Relaxed structures: CuPd(110) on TaN-ended TaN(10−11) (tungsten carbide structure)

The metal film is strained to fit the substrate, and the learned potential PET-MAD placed it. DFT then relaxed the substrate's upper half and the film's two nearest planes, with the rest of the film rigid.

The strained film alone (32 Cu and 32 Pd atoms), relaxed in r2SCAN+rVV10:
64
Lattice="5.153 -2.7372 0 6.0568 16.4234 0 0 0 27.3306" pbc="T T F"
Cu 6.386 4.326 15.447
Cu 6.005 9.435 15.449
Pd 4.427 -2.039 15.476
Pd 1.902 -0.627 15.477
Cu 4.292 0.544 15.462
Pd 6.622 1.77 15.473
Cu 1.612 1.943 15.459
Pd 4.013 3.111 15.484
Cu 3.834 5.69 15.455
Pd 6.181 6.875 15.476
Cu 8.525 8.093 15.454
Pd 3.613 8.259 15.478
Pd 8.351 10.656 15.476
Pd 5.754 11.987 15.487
Cu 8.086 13.223 15.462
Cu 5.605 14.558 15.453
Cu 0.559 -0.025 17.542
Pd 2.923 1.185 17.528
Cu 5.286 2.371 17.542
Cu 2.703 3.743 17.547
Pd 5.084 4.942 17.547
Cu 7.443 6.135 17.541
Pd 2.5 6.31 17.539
Cu 4.864 7.509 17.543
Cu 9.596 9.902 17.546
Pd 4.657 10.079 17.54
Cu 7.025 11.273 17.549
Pd 9.398 12.474 17.525
Cu 3.122 -1.388 17.556
Pd 5.49 -0.2 17.568
Pd 7.232 8.705 17.553
Pd 6.81 13.84 17.567
Pd 4.404 -2.092 19.641
Pd 1.827 -0.723 19.641
Cu 4.195 0.475 19.641
Pd 6.562 1.672 19.641
Cu 1.618 1.843 19.641
Pd 3.986 3.041 19.641
Cu 6.353 4.238 19.641
Cu 3.776 5.607 19.641
Pd 6.144 6.804 19.641
Cu 8.511 8.002 19.641
Pd 3.567 8.173 19.641
Cu 5.935 9.37 19.641
Pd 8.302 10.568 19.641
Pd 5.726 11.937 19.641
Cu 8.093 13.134 19.641
Cu 5.517 14.503 19.641
Cu 3.115 -1.407 21.738
Pd 5.483 -0.21 21.738
Cu 0.539 -0.039 21.738
Pd 2.906 1.159 21.738
Cu 5.274 2.356 21.738
Cu 2.697 3.725 21.738
Pd 5.065 4.922 21.738
Cu 7.432 6.12 21.738
Pd 2.488 6.291 21.738
Cu 4.856 7.489 21.738
Pd 7.223 8.686 21.738
Cu 9.59 9.884 21.738
Pd 4.647 10.055 21.738
Cu 7.014 11.252 21.738
Pd 9.381 12.45 21.738
Pd 6.805 13.818 21.738

The substrate's slab alone (45 N and 45 Ta atoms), relaxed in r2SCAN+rVV10:
90
Lattice="5.153 -2.7372 0 6.0568 16.4234 0 0 0 27.3306" pbc="T T F"
Ta 2.231 0.85 5.5
Ta 6.339 0.85 5.5
Ta 5.294 3.588 5.5
Ta 4.25 6.325 5.5
Ta 8.358 6.325 5.5
Ta 7.313 9.062 5.5
Ta 6.269 11.799 5.5
Ta 10.377 11.799 5.5
Ta 9.332 14.537 5.5
N 0.232 0.087 5.837
N 4.34 0.087 5.837
N 3.295 2.825 5.837
N 2.251 5.562 5.837
N 6.359 5.562 5.837
N 5.314 8.299 5.837
N 4.269 11.036 5.837
N 8.378 11.036 5.837
N 7.333 13.774 5.837
Ta 5.299 -1.114 7.373
Ta 4.254 1.623 7.373
Ta 3.21 4.36 7.373
Ta 7.318 4.36 7.373
Ta 6.273 7.097 7.373
Ta 5.229 9.835 7.373
Ta 9.337 9.835 7.373
Ta 8.292 12.572 7.373
Ta 7.248 15.309 7.373
N 2.211 0.843 7.665
N 6.319 0.843 7.665
N 5.274 3.58 7.665
N 4.23 6.318 7.665
N 8.338 6.318 7.665
N 7.293 9.055 7.665
N 6.248 11.792 7.665
N 10.357 11.792 7.665
N 9.312 14.529 7.665
Ta 3.204 -0.345 9.279
Ta 2.16 2.392 9.279
Ta 6.268 2.392 9.279
Ta 5.223 5.13 9.279
Ta 4.179 7.867 9.279
Ta 8.287 7.867 9.279
Ta 7.242 10.604 9.279
Ta 6.198 13.341 9.279
Ta 10.306 13.341 9.279
N 5.259 -1.129 9.597
N 4.214 1.608 9.597
N 3.169 4.346 9.597
N 7.278 4.346 9.597
N 6.233 7.083 9.597
N 5.188 9.82 9.597
N 9.297 9.82 9.597
N 8.252 12.557 9.597
N 7.207 15.295 9.597
Ta 1.105 0.423 11.195
Ta 5.213 0.423 11.195
Ta 4.169 3.161 11.195
Ta 3.124 5.898 11.195
Ta 7.232 5.898 11.195
Ta 6.188 8.635 11.195
Ta 5.143 11.372 11.195
Ta 9.251 11.372 11.195
Ta 8.207 14.109 11.195
N 3.166 -0.358 11.507
N 2.121 2.38 11.507
N 6.229 2.38 11.507
N 5.184 5.117 11.507
N 4.14 7.854 11.507
N 8.248 7.854 11.507
N 7.203 10.591 11.507
N 6.159 13.329 11.507
N 10.267 13.329 11.507
Ta 4.241 -1.514 13.068
Ta 3.196 1.223 13.068
Ta 2.152 3.961 13.068
Ta 6.26 3.961 13.068
Ta 5.215 6.698 13.068
Ta 4.171 9.435 13.068
Ta 8.279 9.435 13.068
Ta 7.234 12.172 13.068
Ta 6.19 14.909 13.068
N 0.96 0.37 13.332
N 5.068 0.37 13.332
N 4.023 3.107 13.332
N 2.979 5.844 13.332
N 7.087 5.844 13.332
N 6.042 8.582 13.332
N 4.998 11.319 13.332
N 9.106 11.319 13.332
N 8.061 14.056 13.332

The strained film alone (32 Cu and 32 Pd atoms), relaxed in r2SCAN+rVV10:
64
Lattice="5.153 -2.7372 0 6.0568 16.4234 0 0 0 27.3306" pbc="T T F"
Pd 4.652 -1.972 15.65
Pd 2.075 -0.603 15.65
Cu 4.443 0.594 15.624
Pd 6.81 1.792 15.65
Cu 1.866 1.963 15.624
Pd 4.234 3.16 15.65
Cu 6.601 4.358 15.624
Cu 4.025 5.727 15.624
Pd 6.392 6.924 15.65
Cu 8.76 8.122 15.624
Pd 3.815 8.293 15.65
Cu 6.183 9.49 15.624
Pd 8.55 10.688 15.65
Pd 5.974 12.057 15.65
Cu 8.341 13.254 15.624
Cu 5.765 14.623 15.624
Cu 3.363 -1.289 17.719
Pd 5.731 -0.092 17.716
Cu 0.786 0.079 17.719
Pd 3.154 1.277 17.716
Cu 5.521 2.474 17.719
Cu 2.945 3.843 17.719
Pd 5.312 5.041 17.716
Cu 7.68 6.238 17.719
Pd 2.736 6.409 17.716
Cu 5.103 7.606 17.719
Pd 7.471 8.804 17.716
Cu 9.838 10.002 17.719
Pd 4.894 10.173 17.716
Cu 7.261 11.37 17.719
Pd 9.629 12.568 17.716
Pd 7.053 13.937 17.716
Pd 4.653 -1.972 19.816
Pd 2.076 -0.603 19.816
Cu 4.444 0.595 19.816
Pd 6.811 1.792 19.816
Cu 1.867 1.963 19.816
Pd 4.235 3.161 19.816
Cu 6.602 4.358 19.816
Cu 4.026 5.727 19.816
Pd 6.393 6.924 19.816
Cu 8.761 8.122 19.816
Pd 3.817 8.293 19.816
Cu 6.184 9.491 19.816
Pd 8.552 10.688 19.816
Pd 5.975 12.057 19.816
Cu 8.342 13.254 19.816
Cu 5.766 14.623 19.816
Cu 3.365 -1.287 21.913
Pd 5.732 -0.09 21.913
Cu 0.788 0.081 21.913
Pd 3.156 1.279 21.913
Cu 5.523 2.476 21.913
Cu 2.947 3.845 21.913
Pd 5.314 5.043 21.913
Cu 7.681 6.24 21.913
Pd 2.738 6.411 21.913
Cu 5.105 7.609 21.913
Pd 7.472 8.806 21.913
Cu 9.84 10.004 21.913
Pd 4.896 10.175 21.913
Cu 7.263 11.372 21.913
Pd 9.631 12.57 21.913
Pd 7.054 13.939 21.913
